Relaxed crystal structures

Mg2ScTaO6 (R3), relaxed in r2SCAN:
{"group": "R3", "cell": {"a": 5.201, "c": 14.052}, "sites": [["Mg", "3a", 0, 0, 0], ["Mg", "3a", 0, 0, 0.501], ["Sc", "3a", 0, 0, 0.2133], ["Ta", "3a", 0, 0, 0.7084], ["O", "9b", -0.0042, 0.7032, 0.6099], ["O", "9b", 0.0327, 0.3444, 0.7725]]}
